Relaxed structures: Pnma YCuS2(100) on Fm-3m SrS(100)

3 cells of YCuS2(100) on 4 of SrS(100), with [001] along [001]; the film is strained by +2.2% and −3.3% in the plane and +1.1% along its normal. The learned potential PET-MAD placed the film on the substrate, for up to three pairs of terminations. DFT then relaxed up to 6 Å on each side of the interface, with the rest of the substrate held and the rest of the film rigid, and the same atoms of each slab alone.

The interface (18 Cu, 60 S, 24 Sr and 18 Y atoms), relaxed in r2SCAN+rVV10:
120
Lattice="4.2603 4.2603 0 -8.5205 8.5205 0 0 0 50.4" pbc="T T F"
S 0.004 0.003 6.787
Sr -2.126 2.133 6.833
Sr 2.134 2.133 6.833
S -4.257 4.264 6.787
S 0.004 4.264 6.787
Sr -6.387 6.393 6.833
Sr -2.126 6.393 6.833
S -4.257 8.524 6.787
Sr 0.005 0.004 9.774
S -2.127 2.134 9.79
S 2.133 2.134 9.79
Sr -4.255 4.264 9.774
Sr 0.005 4.264 9.774
S -6.387 6.395 9.79
S -2.127 6.395 9.79
Sr -4.255 8.524 9.774
S 0 0 12.797
Sr -2.13 2.13 12.797
Sr 2.13 2.13 12.797
S -4.26 4.26 12.797
S 0 4.26 12.797
Sr -6.39 6.39 12.797
Sr -2.13 6.39 12.797
S -4.26 8.521 12.797
Sr 0 0 15.809
S -2.13 2.13 15.809
S 2.13 2.13 15.809
Sr -4.26 4.26 15.809
Sr 0 4.26 15.809
S -6.39 6.39 15.809
S -2.13 6.39 15.809
Sr -4.26 8.521 15.809
Sr 2.145 2.147 18.794
S -4.265 4.306 18.809
S -0.006 4.252 18.792
Sr -2.111 6.404 18.792
Sr 2.126 6.386 18.832
S -8.474 8.514 18.813
Sr -2.147 10.631 18.804
S -4.281 8.499 18.91
S 2.202 2.21 21.658
S -2.044 6.463 21.651
Sr 0.042 0.066 21.755
Sr -4.191 4.3 21.754
Sr 0.005 4.263 21.833
S 2.102 6.365 21.846
Sr -4.316 8.46 22.026
S -2.234 10.533 22.416
S -3.619 6.18 24.598
S -6.511 9.104 24.606
S -0.681 3.496 24.736
Y -6.143 6.572 25.2
Y -0.298 1.09 25.708
Y -3.095 3.871 25.69
Cu -3.103 6.785 26.741
S -1.454 8.401 26.744
S -4.297 11.254 26.747
S 1.424 5.604 26.806
Cu -5.904 9.603 26.751
Cu -0.193 3.989 26.887
S -5.091 7.611 27.756
Cu 2.327 3.621 27.895
Cu -0.561 6.505 27.895
Cu -3.449 9.228 27.93
S 0.686 2.014 27.964
S -2.173 4.864 27.951
Y -4.688 5.215 29.106
Y -7.486 8.014 29.109
Y -1.833 2.35 29.174
S 2.814 4.156 30.061
S -0.026 6.996 30.061
S -2.866 9.836 30.061
S -0.736 3.446 31.327
S -3.577 6.286 31.327
S -6.417 9.126 31.327
Y 1.727 3.065 32.267
Y -1.114 5.905 32.267
Y -3.954 8.745 32.267
Cu -1.323 2.868 33.451
Cu -4.163 5.708 33.451
Cu -7.003 8.549 33.451
S 1.314 5.508 33.582
S -1.526 8.348 33.582
S -4.367 11.188 33.582
S 0.638 1.985 34.579
S -2.202 4.825 34.579
S -5.043 7.666 34.579
Cu 3.273 4.628 34.713
Cu 0.433 7.468 34.713
Cu -2.407 10.308 34.713
Y 0.226 4.43 35.892
Y -2.614 7.27 35.892
Y -5.454 10.11 35.892
S 2.688 4.046 36.837
S -0.152 6.886 36.837
S -2.992 9.726 36.837
S -0.861 3.336 38.098
S -3.701 6.176 38.098
S -6.541 9.016 38.098
Y -0.474 0.883 39.035
Y -3.314 3.723 39.035
Y -6.154 6.563 39.035
Cu -0.305 3.892 40.243
Cu -3.145 6.732 40.243
Cu -5.986 9.572 40.243
S 1.322 5.517 40.31
S -1.518 8.357 40.31
S -4.358 11.198 40.31
S 0.588 1.943 41.358
S -2.252 4.783 41.358
S -5.093 7.623 41.358
Cu 2.218 3.569 41.518
Cu -0.623 6.409 41.518
Cu -3.463 9.249 41.518
Y -1.964 2.229 42.573
Y -4.804 5.069 42.573
Y -7.645 7.909 42.573
S 2.806 4.156 43.628
S -0.035 6.997 43.628
S -2.875 9.837 43.628

The strained slab of Pnma YCuS2(100) alone (18 Cu, 36 S and 18 Y atoms), relaxed in r2SCAN+rVV10:
72
Lattice="4.2603 4.2603 0 -8.5205 8.5205 0 0 0 33.6" pbc="T T F"
S -0.815 3.368 7.273
S -3.657 6.207 7.271
S -6.496 9.047 7.271
Y -0.306 1.035 8.318
Y -3.146 3.876 8.318
Y -5.988 6.715 8.318
Cu -0.235 3.956 9.394
Cu -3.078 6.8 9.391
Cu -5.914 9.634 9.392
S 1.392 5.574 9.511
S -1.448 8.413 9.511
S -4.289 11.253 9.511
S 0.667 2.007 10.588
Cu 2.293 3.64 10.63
S -2.174 4.848 10.588
Cu -0.547 6.48 10.63
S -5.014 7.688 10.588
Cu -3.387 9.32 10.631
Y -1.809 2.371 11.852
Y -4.649 5.21 11.852
Y -7.49 8.051 11.852
S 2.839 4.178 12.785
S -0.001 7.018 12.785
S -2.841 9.858 12.785
S -0.712 3.468 14.05
S -3.552 6.308 14.05
S -6.392 9.148 14.05
Y 1.751 3.087 14.99
Y -1.089 5.928 14.99
Y -3.929 8.768 14.99
Cu -1.298 2.891 16.174
Cu -4.138 5.731 16.174
Cu -6.978 8.571 16.174
S 1.338 5.53 16.305
S -1.502 8.37 16.305
S -4.342 11.21 16.305
S 0.663 2.008 17.302
S -2.178 4.848 17.302
S -5.018 7.688 17.302
Cu 3.298 4.65 17.436
Cu 0.458 7.49 17.436
Cu -2.382 10.33 17.436
Y 0.251 4.452 18.616
Y -2.589 7.292 18.616
Y -5.429 10.132 18.616
S 2.713 4.068 19.561
S -0.127 6.908 19.561
S -2.967 9.748 19.561
S -0.836 3.358 20.822
S -3.676 6.198 20.822
S -6.517 9.038 20.822
Y -0.449 0.905 21.758
Y -3.289 3.745 21.758
Y -6.13 6.585 21.758
Cu -0.281 3.914 22.966
S 1.347 5.54 23.034
Cu -3.121 6.754 22.966
S -1.493 8.38 23.034
Cu -5.961 9.595 22.966
S -4.333 11.22 23.034
S 0.613 1.966 24.081
S -2.228 4.806 24.081
S -5.068 7.646 24.081
Cu 2.242 3.591 24.241
Cu -0.598 6.431 24.241
Cu -3.438 9.271 24.241
Y -1.94 2.251 25.296
Y -4.78 5.091 25.296
Y -7.62 7.932 25.296
S 2.83 4.179 26.352
S -0.01 7.019 26.352
S -2.85 9.859 26.352
